Relaxed structures: Fm-3m Rb2O(111) on P-1 In4Sn3O12(001)

4 cells of Rb2O(111) on 2 of In4Sn3O12(001), with [1-21] along [110]; the film is strained by +0.2% and −2.1% in the plane and +1.6% along its normal. The learned potential PET-MAD placed the film on the substrate, for up to three pairs of terminations. DFT then relaxed up to 6 Å on each side of the interface, with the rest of the substrate held and the rest of the film rigid, and the same atoms of each slab alone.

The interface (32 In, 116 O, 40 Rb and 24 Sn atoms), relaxed in r2SCAN+rVV10:
212
Lattice="5.1666 6.1835 0 -7.1886 6.1835 0 0 0 57.6" pbc="T T F"
O -3.081 6.325 6.666
O 3.097 6.325 6.666
Sn -1.984 1.909 7.412
Sn -2.995 8.092 7.412
O -4.879 8.782 7.44
O 1.298 8.782 7.44
O -1.381 3.777 7.561
O -2.392 9.961 7.561
In -3.779 4.721 7.843
In 2.399 4.721 7.843
O -5.621 5.727 8.221
O 0.556 5.727 8.221
O -0.847 1.602 9.047
In -5.889 7.658 9.006
In 0.289 7.658 9.006
O -1.858 7.786 9.047
Sn -0.599 4.452 9.403
Sn -1.61 10.636 9.403
O -2.618 5.099 9.572
O 3.56 5.099 9.572
O 1.194 3.542 9.666
O 0.183 9.726 9.666
O -4.294 7.723 10.524
O 1.884 7.723 10.524
O -6.665 6.222 10.632
O -0.487 6.222 10.632
Sn -2.489 6.831 10.759
Sn 3.688 6.831 10.759
O -1.264 3.483 11.157
In -3.429 3.615 11.213
In 2.749 3.615 11.213
O -2.275 9.666 11.157
O -3.661 5.556 12.007
O 2.516 5.557 12.007
In -5.51 6.755 12.311
In 0.668 6.755 12.311
O -0.872 1.214 12.646
O 1.407 2.712 12.577
O -1.883 7.397 12.646
O 0.396 8.895 12.577
Sn -0.503 3.192 13.086
Sn -1.514 9.376 13.086
O -0.277 5.202 13.464
O -1.288 11.385 13.464
O -2.438 3.563 13.711
O -3.449 9.746 13.711
In -2.633 5.768 13.9
In 3.544 5.768 13.9
O -4.476 7.008 14.219
O 1.701 7.008 14.219
O 0.315 2.927 14.972
Sn -4.785 8.856 15.025
Sn 1.392 8.856 15.025
O -0.696 9.111 14.972
In -5.759 5.586 15.507
In 0.419 5.586 15.507
O -3.869 4.69 15.685
O 2.308 4.69 15.685
O -1.661 6.209 15.689
O 4.517 6.209 15.689
O -2.318 2.848 16.586
O -5.538 7.512 16.582
O 0.64 7.512 16.582
O -3.329 9.031 16.586
In -0.429 1.951 16.763
In -1.44 8.135 16.763
Sn -2.413 4.865 17.245
Sn 3.765 4.865 17.245
O -0.325 4.611 17.298
O -1.336 10.794 17.298
O -2.722 6.713 18.051
O 3.455 6.713 18.051
In -4.565 7.953 18.37
In 1.612 7.953 18.37
O -3.75 3.975 18.559
O 2.428 3.975 18.559
O 0.267 2.336 18.806
O -0.744 8.519 18.806
Sn 0.493 4.346 19.184
Sn -0.518 10.529 19.184
O -5.316 6.324 19.624
O 0.862 6.324 19.624
O -1.417 4.826 19.693
O -2.428 11.009 19.693
In -0.678 0.782 19.959
In -1.689 6.966 19.959
O -3.55 8.162 20.271
O 2.628 8.162 20.271
In -2.761 3.92 21.041
In -3.773 10.104 21.041
O 1.243 4.09 21.105
O 0.232 10.274 21.105
Sn -4.705 6.848 21.55
Sn 1.473 6.848 21.55
O 0.477 1.328 21.652
O -2.873 6 21.698
O 3.305 6 21.698
O -0.534 7.511 21.652
O -1.232 3.953 22.65
O -4.581 8.625 22.696
O 1.596 8.625 22.696
O -2.243 10.136 22.65
Sn 0.6 3.104 22.798
Sn -0.411 9.287 22.798
O -5.347 5.862 23.244
O 0.83 5.862 23.244
In -1.343 6.032 23.307
In 4.834 6.032 23.307
O -0.555 1.79 24.078
O -1.566 7.974 24.078
In -2.416 2.986 24.39
In -3.427 9.17 24.39
O 1.211 3.628 24.724
O -2.688 5.126 24.655
O 3.49 5.126 24.655
O 0.2 9.812 24.724
Sn -4.592 5.623 25.136
Sn 1.553 5.62 25.16
O -6.542 6.044 25.632
O -4.336 7.59 25.588
O 1.883 7.574 25.602
O -0.374 6.04 25.736
In 0.423 2.045 25.957
In -0.612 8.235 25.985
O -1.465 3.237 26.369
O -2.508 9.396 26.362
Sn -2.774 11.353 26.775
Sn -1.734 5.143 26.955
O 2.395 5.079 26.998
O -3.771 5.196 27.005
O -0.851 0.902 27.699
O 1.374 2.395 27.743
In -3.783 7.942 27.729
In 2.44 8.019 27.741
O -1.873 7.115 27.775
O 0.378 8.592 27.755
O -1.446 11.198 28.294
O -0.467 5.095 28.519
In -4.603 4.4 28.795
In 1.495 4.377 28.8
O -2.712 3.544 29.146
Sn 0.599 1.099 29.245
O -4.667 6.588 29.326
O 1.596 6.62 29.256
Sn -0.355 7.247 29.264
O -3.89 9.518 29.329
O 0.387 2.94 30.147
In -2.235 10.395 30.078
O -0.548 9.187 30.167
In -1.33 4.247 30.577
O 4.902 6.185 30.687
O -1.073 6.34 30.864
Rb 2.557 7.427 31.696
Rb -3.485 7.367 31.8
O -1.636 3.803 32.54
Rb 1.309 3.579 32.704
Rb -1.847 11.54 33.244
Rb -0.248 6.583 33.611
O 2.638 5.788 33.941
Rb -4.017 4.422 34.002
O -5.307 7.338 33.979
O -1.039 9.064 34.084
Rb -0.911 1.805 34.671
Rb -3.566 9.278 35.018
Rb 2.507 5.782 36.682
Rb -5.339 7.075 36.716
Rb -0.789 8.795 36.75
Rb -1.687 4.322 36.852
O -0.775 1.585 37.829
O -4.37 4.676 37.829
O 0.011 6.222 37.829
O -3.584 9.314 37.829
Rb 0.947 3.646 38.812
Rb -2.647 6.738 38.812
Rb 1.733 8.284 38.812
Rb -1.861 11.375 38.812
Rb -0.775 1.585 40.779
Rb -4.37 4.676 40.779
Rb 0.011 6.222 40.779
Rb -3.584 9.314 40.779
O 0.947 3.646 41.763
O -2.647 6.738 41.763
O 1.733 8.284 41.763
O -1.861 11.375 41.763
Rb -1.711 4.161 42.746
Rb 2.669 5.707 42.746
Rb -5.306 7.253 42.746
Rb -0.925 8.799 42.746
Rb 0.947 3.646 44.713
Rb -2.647 6.738 44.713
Rb 1.733 8.284 44.713
Rb -1.861 11.375 44.713
O -1.711 4.161 45.696
O 2.669 5.707 45.696
O -5.306 7.253 45.696
O -0.925 8.799 45.696
Rb -0.776 1.572 46.697
Rb -4.37 4.663 46.697
Rb 0.01 6.209 46.697
Rb -3.584 9.301 46.697
Rb -1.712 4.121 48.685
Rb 2.669 5.667 48.685
Rb -5.306 7.213 48.685
Rb -0.925 8.759 48.685
O -0.783 1.561 49.645
O -4.378 4.653 49.645
O 0.003 6.199 49.645
O -3.591 9.29 49.645
Rb 0.945 3.576 50.834
Rb -2.649 6.668 50.834
Rb 1.731 8.214 50.834
Rb -1.863 11.305 50.834

The strained slab of Fm-3m Rb2O(111) alone (20 O and 40 Rb atoms), relaxed in r2SCAN+rVV10:
60
Lattice="5.1666 6.1835 0 -7.1886 6.1835 0 0 0 32" pbc="T T F"
Rb 0.991 3.679 7.027
Rb -2.604 6.771 7.027
Rb 1.777 8.317 7.027
Rb -1.818 11.409 7.027
O -1.668 4.162 8.139
O 2.713 5.708 8.139
O -5.262 7.254 8.139
O -0.882 8.8 8.139
Rb -0.732 1.591 9.109
Rb -4.327 4.683 9.109
Rb 0.054 6.229 9.109
Rb -3.54 9.321 9.109
Rb -1.67 4.138 11.078
Rb 2.711 5.684 11.078
Rb -5.264 7.23 11.078
Rb -0.884 8.776 11.078
O -0.733 1.553 12.065
O -4.327 4.644 12.065
O 0.053 6.19 12.065
O -3.541 9.282 12.065
Rb 0.989 3.614 13.049
Rb -2.605 6.705 13.049
Rb 1.775 8.251 13.049
Rb -1.819 11.343 13.049
Rb -0.733 1.553 15.015
Rb -4.327 4.644 15.015
Rb 0.053 6.19 15.015
Rb -3.541 9.282 15.015
O 0.989 3.614 15.999
O -2.605 6.705 15.999
O 1.775 8.251 15.999
O -1.819 11.343 15.999
Rb -1.669 4.129 16.982
Rb 2.711 5.675 16.982
Rb -5.263 7.221 16.982
Rb -0.883 8.767 16.982
Rb 0.989 3.614 18.949
Rb -2.605 6.705 18.949
Rb 1.775 8.251 18.949
Rb -1.819 11.343 18.949
O -1.669 4.129 19.932
O 2.711 5.675 19.932
O -5.263 7.221 19.932
O -0.883 8.767 19.932
Rb -0.733 1.54 20.933
Rb -4.328 4.631 20.933
Rb 0.053 6.177 20.933
Rb -3.541 9.269 20.933
Rb -1.669 4.089 22.921
Rb 2.711 5.635 22.921
Rb -5.264 7.181 22.921
Rb -0.883 8.727 22.921
O -0.741 1.529 23.881
O -4.335 4.62 23.881
O 0.045 6.166 23.881
O -3.549 9.258 23.881
Rb 0.987 3.544 25.07
Rb -2.607 6.636 25.07
Rb 1.773 8.181 25.07
Rb -1.821 11.273 25.07

The interface (32 In, 116 O, 40 Rb and 24 Sn atoms), relaxed in r2SCAN+rVV10:
212
Lattice="5.1666 6.1835 0 -7.1886 6.1835 0 0 0 57.6" pbc="T T F"
O -1.73 5.146 6.925
O -2.741 11.33 6.925
O -5.382 6.696 7.181
O 0.795 6.696 7.181
In -3.459 5.996 7.313
In 2.718 5.996 7.313
O -2.271 2.102 7.726
O -3.282 8.286 7.726
Sn 1.921 2.302 8.101
Sn 0.911 8.485 8.101
O -4.709 4.237 8.252
O 1.469 4.237 8.252
In -0.516 5.463 8.543
In -1.526 11.647 8.543
O 0.368 1.51 9.122
O -0.643 7.693 9.122
O -2.88 6.157 9.395
O 3.297 6.157 9.395
Sn -1.524 1.959 9.64
Sn -2.535 8.143 9.64
O -1.188 3.924 9.994
O -2.199 10.108 9.994
O -4.518 8.646 10.101
O 1.659 8.647 10.101
In -3.836 4.613 10.396
In 2.342 4.613 10.396
O -5.666 5.729 10.611
O 0.511 5.729 10.611
In -5.874 7.653 11.463
In 0.303 7.653 11.463
O -0.84 1.75 11.573
O -1.851 7.933 11.573
Sn -0.62 4.428 11.935
Sn -1.631 10.612 11.935
O 1.222 3.585 12.101
O -2.617 5.096 12.055
O 3.561 5.096 12.055
O 0.211 9.768 12.101
O -6.664 6.21 13.098
O -0.486 6.21 13.098
O -4.326 7.721 13.053
O 1.852 7.721 13.053
Sn -2.494 6.873 13.201
Sn 3.684 6.873 13.201
O -1.253 3.447 13.646
O -2.264 9.631 13.646
In -3.426 3.617 13.71
In 2.752 3.617 13.71
O -3.649 5.559 14.48
O 2.529 5.559 14.48
In -5.51 6.755 14.792
In 0.668 6.755 14.792
O -0.872 1.214 15.127
O 1.407 2.712 15.057
O -1.883 7.397 15.127
O 0.396 8.895 15.057
Sn -0.503 3.192 15.567
Sn -1.514 9.376 15.567
O -0.277 5.202 15.945
O -1.288 11.385 15.945
O -2.438 3.563 16.192
O -3.449 9.746 16.192
In -2.633 5.768 16.38
In 3.544 5.768 16.38
O -4.476 7.008 16.7
O 1.701 7.008 16.7
O 0.315 2.927 17.452
Sn -4.785 8.856 17.506
Sn 1.392 8.856 17.506
O -0.696 9.111 17.452
In -5.759 5.586 17.988
In 0.419 5.586 17.988
O -3.869 4.69 18.165
O 2.308 4.69 18.165
O -1.661 6.209 18.169
O 4.517 6.209 18.169
O -2.318 2.848 19.066
O -5.538 7.512 19.062
O 0.64 7.512 19.062
O -3.329 9.031 19.066
In -0.429 1.951 19.244
In -1.44 8.135 19.244
Sn -2.413 4.865 19.726
Sn 3.765 4.865 19.726
O -0.325 4.611 19.779
O -1.336 10.794 19.779
O -2.722 6.713 20.532
O 3.455 6.713 20.532
In -4.565 7.953 20.851
In 1.612 7.953 20.851
O -3.75 3.975 21.04
O 2.428 3.975 21.04
O 0.267 2.336 21.286
O -0.744 8.519 21.286
Sn 0.493 4.346 21.665
Sn -0.518 10.529 21.665
O -5.316 6.324 22.105
O 0.862 6.324 22.105
O -1.417 4.826 22.174
O -2.428 11.009 22.174
In -0.678 0.782 22.439
In -1.689 6.966 22.439
O -3.55 8.162 22.751
O 2.628 8.162 22.751
In -2.761 3.92 23.522
In -3.773 10.104 23.522
O 1.243 4.09 23.585
O 0.232 10.274 23.585
Sn -4.705 6.848 24.031
Sn 1.473 6.848 24.031
O 0.477 1.328 24.133
O -0.534 7.511 24.133
O -2.873 6 24.179
O 3.305 6 24.179
O -1.255 3.962 25.16
O -4.6 8.64 25.163
O 1.598 8.617 25.177
O -2.242 10.135 25.156
Sn 0.586 3.127 25.295
Sn -0.396 9.286 25.283
O -5.335 5.769 25.63
O 0.845 5.826 25.694
In -1.321 6.058 25.757
In 4.85 6.074 25.76
O -0.585 1.814 26.621
O -1.508 7.978 26.632
In -3.342 9.104 26.797
In -2.436 2.88 26.91
O 3.456 5.077 27.124
O 1.123 3.636 27.244
O -2.681 5.069 27.158
O 0.217 9.779 27.22
Sn -4.678 5.568 27.555
Sn 1.511 5.601 27.646
O -4.342 7.562 27.767
O -6.58 5.985 27.993
O 1.821 7.573 28.026
O -0.38 6.009 28.165
In 0.413 2.075 28.609
In -0.38 8.209 28.657
O -2.5 9.473 28.995
Sn -1.97 5.238 29.118
Sn 4.234 5.232 29.072
O -1.506 3.315 29.155
O -3.986 5.459 29.496
O 2.271 5.37 29.562
In -3.779 7.777 29.784
O -0.749 0.803 29.962
O -1.879 7.011 30.056
O 1.645 2.369 30.26
O 0.585 8.553 30.416
In 2.473 7.727 30.454
Rb 0.831 4.651 31.761
Rb -3.637 4.41 32.153
Rb -1.679 8.628 32.256
Rb 0.584 0.992 32.388
O 2.842 7.783 32.475
O -0.679 10.76 33.685
O 1.91 3.072 33.808
O -1.416 6.114 33.758
Rb 3.752 5.018 34.086
Rb 0.611 7.85 34.27
Rb -0.751 3.561 34.429
Rb -4.044 6.759 34.559
Rb -0.67 10.648 36.393
Rb 2.13 3.046 36.509
Rb -1.409 6.121 36.521
Rb 3.021 7.573 36.636
O -0.482 3.487 37.504
O 3.898 5.033 37.504
O -4.077 6.579 37.504
O 0.304 8.125 37.504
Rb 0.454 0.911 38.487
Rb -3.141 4.003 38.487
Rb 1.24 5.549 38.487
Rb -2.355 8.64 38.487
Rb -0.482 3.487 40.454
Rb 3.898 5.033 40.454
Rb -4.077 6.579 40.454
Rb 0.304 8.125 40.454
O 0.454 0.911 41.438
O -3.141 4.003 41.438
O 1.24 5.549 41.438
O -2.355 8.64 41.438
Rb 2.176 2.972 42.421
Rb -1.418 6.064 42.421
Rb 2.962 7.61 42.421
Rb -0.632 10.702 42.421
Rb 0.454 0.911 44.388
Rb -3.141 4.003 44.388
Rb 1.24 5.549 44.388
Rb -2.355 8.64 44.388
O 2.176 2.972 45.371
O -1.418 6.064 45.371
O 2.962 7.61 45.371
O -0.632 10.702 45.371
Rb -0.483 3.474 46.372
Rb 3.898 5.02 46.372
Rb -4.077 6.566 46.372
Rb 0.303 8.112 46.372
Rb 2.176 2.932 48.359
Rb -1.419 6.024 48.359
Rb 2.962 7.57 48.359
Rb -0.633 10.662 48.359
O -0.49 3.464 49.32
O 3.89 5.01 49.32
O -4.085 6.555 49.32
O 0.296 8.101 49.32
Rb 0.452 0.841 50.509
Rb -3.143 3.933 50.509
Rb 1.238 5.479 50.509
Rb -2.357 8.57 50.509

The interface (32 In, 116 O, 40 Rb and 24 Sn atoms), relaxed in r2SCAN+rVV10:
212
Lattice="5.1666 6.1835 0 -7.1886 6.1835 0 0 0 57.6" pbc="T T F"
O -6.968 6.441 6.831
O -0.79 6.442 6.831
O -4.301 7.819 6.962
O 1.877 7.819 6.962
Sn -2.446 7.242 7.365
Sn 3.732 7.242 7.365
O -1.175 3.173 7.562
O -2.186 9.357 7.562
In -3.239 3.551 7.869
In 2.939 3.552 7.869
O -3.585 5.561 8.171
O 2.593 5.561 8.171
In -5.605 6.718 8.405
In 0.573 6.718 8.405
O 1.408 2.676 8.963
O 0.397 8.859 8.963
O -0.877 1.22 9.333
O -1.887 7.404 9.333
Sn -0.455 3.22 9.494
Sn -1.466 9.403 9.494
O -0.201 5.202 9.732
O -1.212 11.386 9.732
O -2.459 3.621 10.052
O -3.47 9.805 10.052
In -2.764 5.779 10.312
In 3.414 5.779 10.312
O -4.552 6.997 10.501
O 1.626 6.997 10.501
O 0.324 3.021 11.384
Sn -4.796 8.829 11.372
Sn 1.382 8.829 11.372
O -0.687 9.204 11.384
In -5.782 5.579 11.813
In 0.395 5.579 11.813
O -3.869 4.69 12.025
O 2.308 4.69 12.025
O -1.661 6.209 12.03
O 4.517 6.209 12.03
O -2.318 2.848 12.927
O -5.538 7.512 12.922
O 0.64 7.512 12.922
O -3.329 9.031 12.927
In -0.429 1.951 13.104
In -1.44 8.135 13.104
O -0.325 4.611 13.639
Sn -2.413 4.865 13.586
Sn 3.765 4.865 13.586
O -1.336 10.794 13.639
O -2.722 6.713 14.392
O 3.455 6.713 14.392
In -4.565 7.953 14.711
In 1.612 7.953 14.711
O -3.75 3.975 14.9
O 2.428 3.975 14.9
O 0.267 2.336 15.147
O -0.744 8.519 15.147
Sn 0.493 4.346 15.525
Sn -0.518 10.529 15.525
O -1.417 4.826 16.034
O -5.316 6.324 15.965
O 0.862 6.324 15.965
O -2.428 11.009 16.034
In -0.678 0.782 16.3
In -1.689 6.966 16.3
O -3.55 8.162 16.612
O 2.628 8.162 16.612
In -2.761 3.92 17.382
O 1.243 4.09 17.445
In -3.773 10.104 17.382
O 0.232 10.274 17.445
Sn -4.705 6.848 17.891
Sn 1.473 6.848 17.891
O 0.477 1.328 17.993
O -2.873 6 18.039
O 3.305 6 18.039
O -0.534 7.511 17.993
O -1.232 3.953 18.991
O -4.581 8.625 19.037
O 1.596 8.625 19.037
O -2.243 10.136 18.991
Sn 0.6 3.104 19.139
Sn -0.411 9.287 19.139
O -5.347 5.862 19.585
O 0.83 5.862 19.585
In -1.343 6.032 19.648
In 4.834 6.032 19.648
O -0.555 1.79 20.419
O -1.566 7.974 20.419
In -2.416 2.986 20.73
In -3.427 9.17 20.73
O -2.688 5.126 20.996
O 3.49 5.126 20.996
O 1.211 3.628 21.065
O 0.2 9.812 21.065
Sn -4.597 5.607 21.505
Sn 1.58 5.607 21.505
O -4.371 7.616 21.883
O 1.806 7.616 21.883
O -6.532 5.978 22.13
O -0.355 5.978 22.13
In 0.461 1.999 22.319
In -0.55 8.183 22.319
O -1.382 3.239 22.638
O -2.393 9.423 22.638
Sn -1.692 5.087 23.444
O -3.78 5.342 23.391
O 2.398 5.342 23.391
Sn -2.703 11.271 23.444
In -3.676 8.001 23.926
In 2.502 8.001 23.926
O -0.776 0.921 24.104
O 1.433 2.44 24.108
O -1.787 7.104 24.104
O 0.422 8.623 24.108
O -2.446 3.754 24.999
O -0.228 5.242 25.014
O -3.452 9.936 25.005
O -1.244 11.429 25.009
In -4.496 4.374 25.215
In 1.692 4.371 25.218
Sn 0.691 1.121 25.625
Sn -0.313 7.306 25.634
O 1.762 6.931 25.665
O -4.436 6.955 25.7
O 0.483 2.933 26.561
O -0.55 9.124 26.551
In -1.317 4.167 26.704
In -2.346 10.352 26.732
O -1.618 6.341 27.01
O 4.594 6.346 27.034
O 2.332 4.747 27.322
O -3.877 4.753 27.311
Sn 2.572 6.731 27.537
Sn -3.635 6.726 27.577
O -2.189 2.555 27.724
O -3.197 8.726 27.76
O 0.734 7.283 28.12
O -5.438 7.29 28.248
In 1.528 3.234 28.626
In 0.516 9.411 28.596
O -0.478 4.369 28.874
O -1.501 10.546 28.91
In -0.819 6.394 29.125
In -7.004 6.383 29.224
O -2.885 6.76 29.533
O 3.27 6.791 29.499
Sn -1.627 2.726 29.671
Sn -2.623 8.876 29.706
O -0.753 8.29 30.116
O 0.208 2.142 30.18
O -3.303 3.518 30.247
O 2.894 3.505 30.28
Rb 2.772 5.821 32.108
Rb -2.069 5.218 32.381
Rb -5.267 8.095 32.445
Rb -0.414 9.748 32.471
O -1.797 12.16 33.676
O 1.096 4.416 33.818
O -2.5 7.563 33.807
O -3.384 3.228 33.983
Rb -0.808 2.427 34.334
Rb 0.219 7.033 34.485
Rb -3.38 10.058 34.592
Rb -4.35 5.662 34.801
Rb 1.035 4.463 36.572
Rb -7.032 6.128 36.584
Rb -2.448 7.608 36.637
Rb -3.315 2.984 36.664
O -0.669 2.469 37.658
O -4.263 5.561 37.658
O 0.117 7.107 37.658
O -3.477 10.199 37.658
Rb -1.605 5.045 38.641
Rb 2.776 6.591 38.641
Rb -5.199 8.137 38.641
Rb -0.819 9.683 38.641
Rb -0.669 2.469 40.608
Rb -4.263 5.561 40.608
Rb 0.117 7.107 40.608
Rb -3.477 10.199 40.608
O -1.605 5.045 41.591
O 2.776 6.591 41.591
O -5.199 8.137 41.591
O -0.819 9.683 41.591
Rb -3.327 2.984 42.575
Rb 1.053 4.53 42.575
Rb -6.921 6.076 42.575
Rb -2.541 7.622 42.575
Rb -1.605 5.045 44.542
Rb 2.776 6.591 44.542
Rb -5.199 8.137 44.542
Rb -0.819 9.683 44.542
O -3.327 2.984 45.525
O 1.053 4.53 45.525
O -6.921 6.076 45.525
O -2.541 7.622 45.525
Rb -0.669 2.482 46.526
Rb -4.263 5.574 46.526
Rb 0.118 7.12 46.526
Rb -3.477 10.211 46.526
Rb -3.327 3.024 48.513
Rb 1.054 4.57 48.513
Rb -6.921 6.116 48.513
Rb -2.541 7.662 48.513
O -0.661 2.493 49.474
O -4.255 5.585 49.474
O 0.125 7.13 49.474
O -3.469 10.222 49.474
Rb -1.603 5.116 50.663
Rb 2.777 6.661 50.663
Rb -5.197 8.207 50.663
Rb -0.817 9.753 50.663
